Relaxed structures: Im-3m Na(110) on P63mc AlN(11-20)

9 cells of Na(110) on 4 of AlN(11-20), with [1-12] along [0001]; the film is strained by −1.1% and −3.0% in the plane and +1.8% along its normal. The learned potential PET-MAD placed the film on the substrate, for up to three pairs of terminations. DFT then relaxed up to 6 Å on each side of the interface, with the rest of the substrate held and the rest of the film rigid, and the same atoms of each slab alone.

The interface (Al96N96Na36), relaxed in r2SCAN+rVV10:
228
Lattice="9.9436 0 0 0 10.7442 0 0 0 43.2" pbc="T T F"
N 3.107 0.896 7.434
N 8.079 0.896 7.434
N 0.623 4.478 7.435
N 5.595 4.478 7.435
N 3.107 6.269 7.434
N 8.079 6.269 7.434
N 0.623 9.85 7.435
N 5.595 9.85 7.435
Al 4.869 0.734 7.605
Al 9.841 0.734 7.605
Al 2.385 4.64 7.602
Al 7.357 4.64 7.602
Al 4.869 6.106 7.605
Al 9.841 6.106 7.605
Al 2.385 10.012 7.602
Al 7.357 10.012 7.602
Al 2.488 1.804 8.917
Al 7.459 1.804 8.917
Al 0.001 3.568 8.916
Al 4.973 3.568 8.916
Al 2.488 7.176 8.917
Al 7.459 7.176 8.917
Al 0.001 8.94 8.916
Al 4.973 8.94 8.916
N 0.591 1.79 8.955
N 5.563 1.79 8.955
N 3.077 3.582 8.953
N 8.049 3.582 8.953
N 0.591 7.162 8.955
N 5.563 7.162 8.955
N 3.077 8.954 8.953
N 8.049 8.954 8.953
N 3.063 0.905 10.51
Al 4.963 0.891 10.529
N 8.035 0.905 10.51
Al 9.935 0.891 10.529
N 0.577 4.468 10.51
Al 2.478 4.482 10.528
N 5.549 4.468 10.51
Al 7.45 4.482 10.528
N 3.063 6.277 10.51
Al 4.963 6.263 10.529
N 8.035 6.277 10.51
Al 9.935 6.263 10.529
N 0.577 9.84 10.51
N 5.549 9.84 10.51
Al 2.478 9.854 10.528
Al 7.45 9.854 10.528
N 0.582 1.79 12.063
Al 2.478 1.794 12.065
N 5.554 1.79 12.063
Al 7.449 1.794 12.065
N 3.068 3.582 12.062
Al 4.963 3.579 12.064
N 8.039 3.582 12.062
Al 9.935 3.579 12.064
N 0.582 7.162 12.063
Al 2.478 7.166 12.065
N 5.554 7.162 12.063
Al 7.449 7.166 12.065
N 3.068 8.954 12.062
Al 4.963 8.951 12.064
N 8.039 8.954 12.062
Al 9.935 8.951 12.064
N 3.066 0.895 13.611
Al 4.963 0.895 13.611
N 8.038 0.895 13.611
Al 9.935 0.895 13.611
N 0.58 4.477 13.611
Al 2.478 4.477 13.611
N 5.552 4.477 13.611
Al 7.449 4.477 13.611
N 3.066 6.267 13.611
Al 4.963 6.267 13.611
N 8.038 6.267 13.611
Al 9.935 6.267 13.611
N 0.58 9.849 13.611
Al 2.478 9.849 13.611
N 5.552 9.849 13.611
Al 7.449 9.849 13.611
N 0.58 1.791 15.162
Al 2.478 1.791 15.162
N 5.552 1.791 15.162
Al 7.449 1.791 15.162
N 3.066 3.581 15.162
Al 4.963 3.581 15.162
N 8.038 3.581 15.162
Al 9.935 3.581 15.162
N 0.58 7.163 15.162
Al 2.478 7.163 15.162
N 5.552 7.163 15.162
Al 7.449 7.163 15.162
N 3.066 8.954 15.162
Al 4.963 8.954 15.162
N 8.038 8.954 15.162
Al 9.935 8.954 15.162
N 3.066 0.895 16.713
Al 4.963 0.895 16.713
N 8.038 0.895 16.713
Al 9.935 0.895 16.713
N 0.58 4.477 16.713
Al 2.478 4.477 16.713
N 5.552 4.477 16.713
Al 7.449 4.477 16.713
N 3.066 6.267 16.713
Al 4.963 6.267 16.713
N 8.038 6.267 16.713
Al 9.935 6.267 16.713
N 0.58 9.849 16.713
Al 2.478 9.849 16.713
N 5.552 9.849 16.713
Al 7.449 9.849 16.713
N 0.58 1.791 18.263
Al 2.478 1.791 18.263
N 5.552 1.791 18.263
Al 7.449 1.791 18.263
N 3.066 3.581 18.263
Al 4.963 3.581 18.263
N 8.038 3.581 18.263
Al 9.935 3.581 18.263
N 0.58 7.163 18.263
Al 2.478 7.163 18.263
N 5.552 7.163 18.263
Al 7.449 7.163 18.263
N 3.066 8.954 18.263
Al 4.963 8.954 18.263
N 8.038 8.954 18.263
Al 9.935 8.954 18.263
N 3.067 0.895 19.814
Al 4.965 0.895 19.82
N 8.038 0.894 19.815
Al 9.936 0.895 19.818
N 0.58 4.477 19.816
Al 2.478 4.476 19.817
N 5.551 4.475 19.818
Al 7.448 4.476 19.817
N 3.067 6.266 19.813
Al 4.965 6.268 19.818
N 8.038 6.266 19.815
Al 9.935 6.268 19.817
N 0.58 9.849 19.816
Al 2.478 9.848 19.817
N 5.55 9.847 19.821
Al 7.448 9.848 19.818
N 0.579 1.787 21.37
Al 2.477 1.794 21.354
N 5.552 1.784 21.372
Al 7.449 1.792 21.359
N 3.064 3.587 21.37
Al 4.963 3.577 21.367
N 8.034 3.586 21.37
Al 9.933 3.58 21.362
N 0.576 7.16 21.368
Al 2.475 7.168 21.35
N 5.551 7.159 21.369
Al 7.449 7.168 21.355
N 3.066 8.958 21.367
Al 4.965 8.954 21.379
N 8.035 8.96 21.369
Al 9.934 8.955 21.367
N 3.081 0.889 22.916
N 8.049 0.887 22.924
N 0.59 4.49 22.919
Al 2.483 4.482 22.95
N 5.558 4.487 22.928
N 3.079 6.259 22.911
Al 4.97 6.272 22.948
N 8.046 6.258 22.92
N 0.592 9.86 22.926
Al 2.487 9.853 22.946
N 5.558 9.851 22.949
Al -0.001 0.895 22.954
Al 4.975 0.891 22.96
Al 7.452 4.478 22.951
Al 9.939 6.27 22.953
Al 7.451 9.849 22.954
Al 2.417 1.902 24.314
Al 7.38 1.898 24.33
Al 2.409 7.286 24.293
Al 7.366 7.272 24.315
Al 4.906 3.5 24.374
Al 9.885 3.506 24.36
N 8.075 3.569 24.449
N 3.095 8.944 24.444
Al 4.916 8.887 24.44
N 8.077 8.924 24.433
Al 9.889 8.876 24.382
N 0.62 1.815 24.45
N 5.582 1.814 24.453
N 3.093 3.577 24.459
N 0.619 7.174 24.451
N 5.571 7.168 24.46
Na 5.049 6.152 26.531
Na 2.374 9.71 26.552
Na 0.036 1.269 26.668
Na 2.444 3.958 26.726
Na 7.779 4.199 26.7
Na 0.269 6.67 26.715
Na 7.853 9.538 26.665
Na 5.255 1.389 26.759
Na 5.071 8.982 28.001
Na 0.23 9.006 29.55
Na 7.025 6.641 29.692
Na 3.475 0.549 29.849
Na 7.006 2.997 29.794
Na 3.814 4.022 29.8
Na 0.296 5.175 29.792
Na 0.34 1.799 29.913
Na 3.195 7.352 29.885
Na 7.075 10.404 30.053
Na 8.575 0.574 32.823
Na 5.26 1.768 32.823
Na 1.946 2.962 32.823
Na 8.575 4.155 32.823
Na 5.26 5.349 32.823
Na 1.946 6.543 32.823
Na 8.575 7.737 32.823
Na 5.26 8.931 32.823
Na 1.946 10.124 32.823
Na 3.6 0.575 35.773
Na 0.286 1.769 35.773
Na 6.915 2.962 35.773
Na 3.6 4.156 35.773
Na 0.286 5.35 35.773
Na 6.915 6.544 35.773
Na 3.6 7.738 35.773
Na 0.286 8.931 35.773
Na 6.915 10.125 35.773

The strained slab of Im-3m Na(110) alone (Na36), relaxed in r2SCAN+rVV10:
36
Lattice="9.9436 0 0 0 10.7442 0 0 0 22.4" pbc="T T F"
Na 8.54 0.569 6.773
Na 5.238 1.77 6.788
Na 1.922 2.966 6.774
Na 8.547 4.153 6.787
Na 5.233 5.353 6.761
Na 1.918 6.548 6.768
Na 8.536 7.729 6.771
Na 5.218 8.93 6.775
Na 1.91 10.128 6.772
Na 3.56 0.586 9.714
Na 0.253 1.779 9.713
Na 6.897 2.955 9.725
Na 3.586 4.163 9.709
Na 0.271 5.36 9.713
Na 6.881 6.534 9.709
Na 3.559 7.75 9.719
Na 0.242 8.947 9.709
Na 6.869 10.119 9.713
Na 8.549 0.578 12.689
Na 5.235 1.772 12.689
Na 1.92 2.966 12.689
Na 8.549 4.16 12.689
Na 5.235 5.354 12.689
Na 1.92 6.547 12.689
Na 8.549 7.741 12.689
Na 5.235 8.935 12.689
Na 1.92 10.129 12.689
Na 3.575 0.579 15.639
Na 0.261 1.773 15.639
Na 6.89 2.967 15.639
Na 3.575 4.161 15.639
Na 0.261 5.355 15.639
Na 6.89 6.548 15.639
Na 3.575 7.742 15.639
Na 0.261 8.936 15.639
Na 6.89 10.13 15.639
